Relaxed structures: C2/c Ta2O5(111) on I-42d SiO2(110)

1 cell of Ta2O5(111) on 2 of SiO2(110), with [1-10] along [1-10]; the film is strained by +3.5% and −2.7% in the plane and −0.9% along its normal. The learned potential PET-MAD placed the film on the substrate, for up to three pairs of terminations. DFT then relaxed up to 6 Å on each side of the interface, with the rest of the substrate held and the rest of the film rigid, and the same atoms of each slab alone.

The interface (104 O, 22 Si and 24 Ta atoms), relaxed in r2SCAN+rVV10:
150
Lattice="4.7502 5.0174 0 -5.2997 5.0174 0 0 0 51.2" pbc="T T F"
O 0.726 2.079 6.555
O 0.452 7.096 6.555
Si 1.906 2.477 7.41
Si 1.631 7.495 7.41
O -2.53 3.944 7.689
O 2.495 3.944 7.689
O -2.566 6.505 8.377
O 2.459 6.505 8.377
Si -2.771 4.988 8.899
Si 2.254 4.988 8.899
O -4.275 4.742 9.431
O 0.75 4.742 9.431
O -1.76 4.736 10.127
O 3.265 4.736 10.127
Si -5.288 5.017 10.653
Si -0.263 5.017 10.653
O 0.188 1.528 11.141
O -0.087 6.546 11.141
O 0.05 4.034 11.892
O -0.225 9.051 11.892
Si -0.137 2.509 12.383
Si -0.412 7.526 12.383
O -1.65 2.238 12.874
O -1.925 7.256 12.874
O 0.863 2.238 13.619
O 0.588 7.256 13.619
Si -2.65 2.509 14.11
Si 2.375 2.509 14.11
O -2.462 4.034 14.601
O 2.563 4.034 14.601
O -2.6 6.543 15.347
O 2.425 6.543 15.347
Si -2.787 5.017 15.838
Si 2.238 5.017 15.838
O -4.3 4.747 16.328
O 0.725 4.747 16.328
O -1.787 4.747 17.074
O 3.238 4.747 17.074
Si 0 0 17.565
Si -0.275 5.017 17.565
O 0.188 1.525 18.056
O -0.087 6.543 18.056
O 0.05 4.034 18.801
O -0.225 9.051 18.801
Si -0.137 2.509 19.292
Si -0.412 7.526 19.292
O -1.691 2.32 19.662
O -1.907 7.304 19.89
O 0.817 2.037 20.496
O 0.622 7.327 20.536
Si -2.592 2.557 20.971
Si 2.273 2.456 21.053
O -2.272 4.047 21.544
O 2.026 3.999 21.479
O 2.63 6.52 22.088
O -2.659 6.517 22.318
Si 2.533 5.013 22.63
Si -2.419 5.005 22.838
O 3.935 4.381 23.035
O -3.512 4.412 23.822
O -0.011 7.396 23.774
O -1.112 4.952 23.865
O 1.488 5.102 23.876
Si -0.311 9.048 24.204
Si 0.16 5.92 24.29
O 0.119 0.74 24.898
O -1.056 8.577 25.649
O -2.702 6.123 25.794
O 0.027 5.836 25.949
O -0.297 3.203 26.199
Ta 0.831 1.634 26.296
Ta -1.703 4.54 26.287
O -3.034 3.149 26.351
O 2.648 5.505 26.887
Ta 1.281 6.614 27.375
Ta -1.519 8.943 27.393
O -4.876 5.339 27.561
O 2.062 3.007 27.651
O -1.742 4.987 28.045
O -0.516 7.39 28.173
O 0.697 5.137 28.803
O 2.109 7.417 28.937
O 3.335 4.533 29.391
O 0.131 2.161 29.648
Ta 1.509 3.495 29.596
Ta -1.048 5.988 29.657
O -2.526 7.011 30.032
O -4.046 4.462 30.198
Ta -0.19 0.517 30.595
Ta -2.769 3.03 30.679
O -1.417 4.376 30.651
O 0.13 6.971 30.907
O 1.397 4.158 31.327
O 2.826 6.415 31.45
O -1.331 9.119 32.075
O 0.645 1.342 32.202
O -3.389 3.545 32.619
Ta 2.22 4.982 32.916
O -1.794 6.14 32.904
Ta -0.458 7.518 32.873
O -0.762 3.453 33.433
O 0.809 6.063 33.366
Ta 0.503 1.995 33.931
O 1.841 3.374 33.898
Ta -2.173 4.53 33.886
O 3.432 5.969 34.179
O -0.601 8.174 34.6
O -3.923 5.413 34.723
O -2.779 3.1 35.348
O -1.353 5.358 35.475
O -0.087 2.543 35.892
Ta 2.844 6.516 36.146
O 1.507 5.138 36.176
Ta 0.222 8.998 36.189
O 4.111 5.061 36.638
O -2.76 7.469 36.705
Ta 1.129 3.528 37.159
Ta -1.495 6.011 37.204
O -0.157 7.39 37.17
O -3.316 4.968 37.452
O -2.049 2.154 37.872
O -0.621 4.411 37.995
O 0.522 2.098 38.62
O 1.949 4.356 38.747
O -2.085 6.559 39.164
Ta -1.211 2.973 39.487
Ta -3.923 5.5 39.463
O -0.531 9.168 39.508
O -2.642 4.067 39.911
O 0.527 6.538 40.066
Ta 1.764 4.991 40.433
Ta -0.961 7.538 40.439
O 3.135 6.386 40.46
O 0.008 3.986 40.683
O -4.018 6.201 41.164
O 2.665 3.488 41.302
O -1.491 6.182 41.937
O -0.123 8.537 42.096
O 1.197 5.656 42.462
O -1.913 3.133 42.718
Ta -0.594 4.603 42.844
Ta -3.24 6.998 42.85
O 0.687 3.145 43.211
Ta 2.138 6.746 43.64
O -3.851 5.505 43.821
Ta -0.411 9.022 43.797
O -1.957 7.929 44.004
O 3.516 5.612 44.175
O -0.76 5.154 44.476
O 0.854 7.77 44.63

The strained slab of C2/c Ta2O5(111) alone (60 O and 24 Ta atoms), relaxed in r2SCAN+rVV10:
84
Lattice="4.7502 5.0174 0 -5.2997 5.0174 0 0 0 33.6" pbc="T T F"
O -2.809 5.769 7.197
O -1.209 8.407 7.366
O -0.167 2.903 7.686
O -0.002 5.62 7.837
O -2.871 3.022 8.017
Ta -1.543 4.516 8.028
Ta 1.218 1.77 8.203
O 2.66 5.385 8.633
Ta 1.28 6.547 8.983
Ta -1.36 8.951 9.004
O -4.772 5.384 9.146
O 2.147 2.869 9.391
O -1.834 5.003 9.73
O -0.469 7.358 9.902
O 0.681 5.037 10.533
O 2.058 7.342 10.671
O 3.335 4.535 11.159
O 0.2 2.135 11.369
Ta 1.575 3.525 11.4
Ta -0.991 6 11.393
O -2.484 6.996 11.768
O -4.057 4.453 11.931
Ta -0.191 0.526 12.349
O -1.415 4.367 12.33
Ta -2.773 3.018 12.377
O 0.131 6.974 12.669
O 1.399 4.161 13.09
O 2.827 6.417 13.213
O -1.33 9.122 13.838
O 0.646 1.345 13.965
O -3.388 3.548 14.382
Ta -0.457 7.52 14.636
Ta 2.221 4.985 14.679
O -1.793 6.143 14.666
O 0.81 6.065 15.129
O -0.761 3.456 15.195
Ta -2.172 4.532 15.649
Ta 0.505 1.998 15.694
O 1.842 3.377 15.661
O 3.433 5.972 15.942
O -0.599 8.176 16.363
O -3.921 5.415 16.485
O -2.778 3.102 17.111
O -1.352 5.36 17.237
O -0.086 2.546 17.654
O 1.508 5.141 17.939
Ta 2.845 6.518 17.909
Ta 0.223 9.001 17.951
O 4.112 5.063 18.401
O -2.759 7.472 18.468
Ta 1.13 3.531 18.922
O -0.156 7.392 18.933
Ta -1.493 6.013 18.966
O -3.315 4.97 19.214
O -2.048 2.157 19.635
O -0.62 4.414 19.758
O 0.524 2.1 20.383
O 1.95 4.358 20.51
O -2.084 6.562 20.927
Ta -1.21 2.976 21.25
Ta -3.922 5.503 21.226
O -0.529 9.17 21.27
O -2.641 4.069 21.674
O 0.528 6.54 21.829
Ta 1.765 4.994 22.196
O 3.136 6.388 22.222
Ta -0.96 7.54 22.202
O 0.009 3.989 22.445
O -4.016 6.204 22.926
O 2.666 3.49 23.064
O -1.489 6.184 23.699
O -0.122 8.54 23.858
O 1.198 5.659 24.225
O -1.912 3.136 24.481
Ta -0.593 4.605 24.607
Ta -3.239 7 24.613
O 0.688 3.148 24.973
Ta 2.14 6.748 25.403
O -3.85 5.507 25.583
Ta -0.41 9.025 25.559
O -1.956 7.931 25.766
O 3.517 5.615 25.938
O -0.758 5.157 26.239
O 0.855 7.772 26.393
